Relaxed structures: InAs0.25P0.75/In0.6875Al0.1875Ga0.125As0.0625P0.9375 on InAs0.25P0.75(001)

Each layer is strained to the substrate's lattice, and an alloy is one quasirandom cell.

Bulk In0.6875Al0.1875Ga0.125As0.0625P0.9375, strained in its (001) plane (3 Al, 1 As, 2 Ga, 11 In and 15 P atoms), relaxed in r2SCAN+rVV10:
32
Lattice="8.3934 0 0 0 8.3934 0 0 0 11.1199" pbc="T T T"
In 8.373 4.262 0.724
In 8.375 8.339 0.717
In 4.216 4.298 0.76
Al 4.218 8.289 0.758
P 2.192 8.269 2.064
P 6.202 8.277 2.102
P 2.103 4.313 2.183
P 6.291 4.303 2.223
In 2.138 2.058 3.475
In 6.26 2.057 3.481
Ga 2.127 6.331 3.47
Al 6.272 6.328 3.484
P 0.002 6.316 4.667
P 4.199 6.391 4.782
P 8.387 2.094 4.861
P 4.208 1.995 4.976
In 4.212 4.247 6.232
In 8.372 4.266 6.214
Ga 4.211 8.338 6.222
In 8.376 8.338 6.214
P 2.195 8.374 7.522
P 2.097 4.209 7.635
P 6.197 8.276 7.607
P 6.287 4.312 7.72
In 2.097 2.061 9.009
In 6.292 2.064 9.008
In 2.133 6.329 9.029
Al 6.262 6.328 9.019
P 8.289 6.312 10.301
P 4.303 6.399 10.416
P 8.392 2.094 10.459
As 4.195 1.999 10.582

A superlattice of the two layers (5 Al, 7 As, 3 Ga, 40 In and 41 P atoms), relaxed in r2SCAN:
96
Lattice="8.3934 0 0 0 8.3934 0 0 0 34.4907" pbc="T T T"
In 0.004 4.233 0.724
In 4.193 4.249 0.745
In 4.232 8.334 0.707
In 8.357 8.355 0.725
P 2.097 4.225 2.208
P 6.296 4.221 2.2
As 2.106 8.367 2.224
P 6.286 8.366 2.216
In 6.254 2.102 3.644
In 2.141 2.144 3.687
In 6.296 6.288 3.707
In 2.097 6.251 3.752
P 4.208 2.106 5.185
As 8.383 2.103 5.181
P 4.207 6.287 5.185
P 8.382 6.287 5.186
In 4.198 8.384 6.648
In 4.204 4.204 6.658
In 8.387 4.24 6.693
In -0.001 8.346 6.684
P 2.106 4.221 8.132
P 6.287 4.221 8.133
P 2.105 8.367 8.136
P 6.288 8.367 8.137
In 6.297 2.105 9.548
In 2.095 2.1 9.555
In 2.1 6.291 9.647
In 6.292 6.285 9.639
As 4.202 2.109 11.1
As 8.387 2.119 11.113
P 4.202 6.283 11.106
P 8.387 6.275 11.123
In 4.198 4.24 12.629
In 4.237 8.349 12.584
In 8.348 8.358 12.595
In 8.391 4.233 12.676
P 2.125 4.206 14.125
P 6.268 4.205 14.129
As 2.101 8.389 14.09
P 6.286 8.385 14.095
In 2.164 2.126 15.613
In 6.23 2.084 15.576
In 2.119 6.273 15.616
In 6.273 6.31 15.583
P 8.386 6.274 17.012
As 8.385 2.125 17.079
P 4.203 6.394 17.09
P 4.205 2.002 17.163
In 4.204 4.235 18.488
In 0.003 8.323 18.501
Al 4.196 8.352 18.47
In 8.385 4.277 18.579
P 2.211 8.299 19.844
P 6.182 8.285 19.834
P 2.134 4.298 19.985
P 6.257 4.305 19.994
In 6.256 2.053 21.248
Ga 2.153 6.34 21.24
Al 6.251 6.341 21.239
In 2.143 2.06 21.286
P 8.392 6.321 22.42
P 8.377 2.096 22.644
P 4.205 6.4 22.573
P 4.221 1.995 22.77
In 4.217 4.252 24.021
In 8.368 4.276 23.99
Ga 4.217 8.341 24.016
In 8.373 8.334 23.993
P 2.195 8.374 25.306
P 2.096 4.211 25.421
P 6.199 8.275 25.399
P 6.29 4.316 25.514
In 2.102 2.057 26.799
In 6.29 2.063 26.804
In 2.136 6.333 26.821
Al 6.261 6.332 26.813
P 8.29 6.325 28.088
P 0.001 2.08 28.248
P 4.304 6.403 28.219
As 4.194 1.993 28.389
In 8.375 4.261 29.602
In 8.371 8.335 29.65
In 4.216 4.299 29.684
Al 4.221 8.282 29.701
P 2.188 8.257 31.008
P 2.079 4.316 31.078
P 6.318 4.304 31.115
P 6.205 8.274 31.059
In 2.117 2.075 32.379
In 6.279 2.086 32.41
Ga 2.1 6.304 32.407
Al 6.295 6.296 32.416
P 4.203 6.278 33.666
P 8.389 6.306 33.671
P 0.006 2.087 33.816
P 4.192 2.105 33.851
